Relaxed structures: Fm-3m MgO(100) on P42/mnm CoF2(110)

5 cells of MgO(100) on 2 of CoF2(110), with [031] along [001]; the film is strained by −1.0% and −3.9% in the plane and +1.6% along its normal. The learned potential PET-MAD placed the film on the substrate, for up to three pairs of terminations. DFT then relaxed up to 6 Å on each side of the interface, with the rest of the substrate held and the rest of the film rigid, and the same atoms of each slab alone.

The strained slab of Fm-3m MgO(100) alone (45 Mg and 45 O atoms), relaxed in r2SCAN+rVV10:
90
Lattice="6.3578 0 0 0 6.5501 0 0 0 30.24" pbc="T T F"
O 2.887 0.65 6.571
Mg 0.979 1.305 6.609
O 5.43 1.96 6.571
Mg 3.523 2.615 6.609
O 1.615 3.27 6.571
Mg 6.066 3.925 6.609
O 4.158 4.58 6.571
Mg 2.251 5.235 6.609
O 0.344 5.89 6.571
Mg 4.794 6.545 6.609
Mg 2.887 0.65 8.723
O 0.98 1.305 8.73
Mg 5.43 1.96 8.723
O 3.523 2.615 8.73
Mg 1.615 3.27 8.723
O 6.066 3.925 8.73
Mg 4.159 4.58 8.723
O 2.251 5.235 8.73
Mg 0.344 5.89 8.723
O 4.794 6.545 8.73
O 2.887 0.65 10.861
Mg 0.98 1.305 10.861
O 5.43 1.96 10.861
Mg 3.523 2.615 10.861
O 1.616 3.27 10.861
Mg 6.066 3.925 10.861
O 4.159 4.58 10.861
Mg 2.251 5.235 10.861
O 0.344 5.89 10.861
Mg 4.794 6.545 10.861
Mg 2.887 0.65 12.994
O 0.98 1.305 12.994
Mg 5.431 1.96 12.994
O 3.523 2.615 12.994
Mg 1.616 3.27 12.994
O 6.066 3.925 12.994
Mg 4.159 4.58 12.994
O 2.252 5.235 12.994
Mg 0.344 5.89 12.994
O 4.795 6.545 12.994
O 2.887 0.65 15.12
Mg 0.98 1.305 15.12
O 5.431 1.96 15.12
Mg 3.523 2.615 15.12
O 1.616 3.27 15.12
Mg 6.066 3.925 15.12
O 4.159 4.58 15.12
Mg 2.252 5.235 15.12
O 0.344 5.89 15.12
Mg 4.795 6.545 15.12
Mg 2.887 0.65 17.247
O 0.98 1.305 17.247
Mg 5.431 1.96 17.247
O 3.523 2.615 17.247
Mg 1.616 3.27 17.247
O 6.066 3.925 17.247
Mg 4.159 4.58 17.247
O 2.252 5.235 17.247
Mg 0.344 5.89 17.247
O 4.795 6.545 17.247
O 2.885 0.65 19.357
Mg 0.978 1.304 19.376
O 5.429 1.96 19.357
Mg 3.521 2.614 19.376
O 1.614 3.27 19.357
Mg 6.064 3.924 19.376
O 4.157 4.58 19.357
Mg 2.25 5.234 19.376
O 0.342 5.89 19.357
Mg 4.793 6.544 19.376
Mg 2.884 0.649 21.498
O 0.977 1.304 21.479
Mg 5.427 1.959 21.498
O 3.52 2.614 21.479
Mg 1.612 3.269 21.498
O 6.063 3.924 21.479
Mg 4.156 4.579 21.498
O 2.248 5.234 21.479
Mg 0.341 5.889 21.498
O 4.791 6.544 21.479
O 2.884 0.648 23.629
Mg 0.976 1.303 23.617
O 5.427 1.958 23.629
Mg 3.519 2.613 23.617
O 1.612 3.268 23.629
Mg 6.062 3.923 23.617
O 4.155 4.578 23.629
Mg 2.248 5.233 23.617
O 0.341 5.888 23.629
Mg 4.791 6.543 23.617
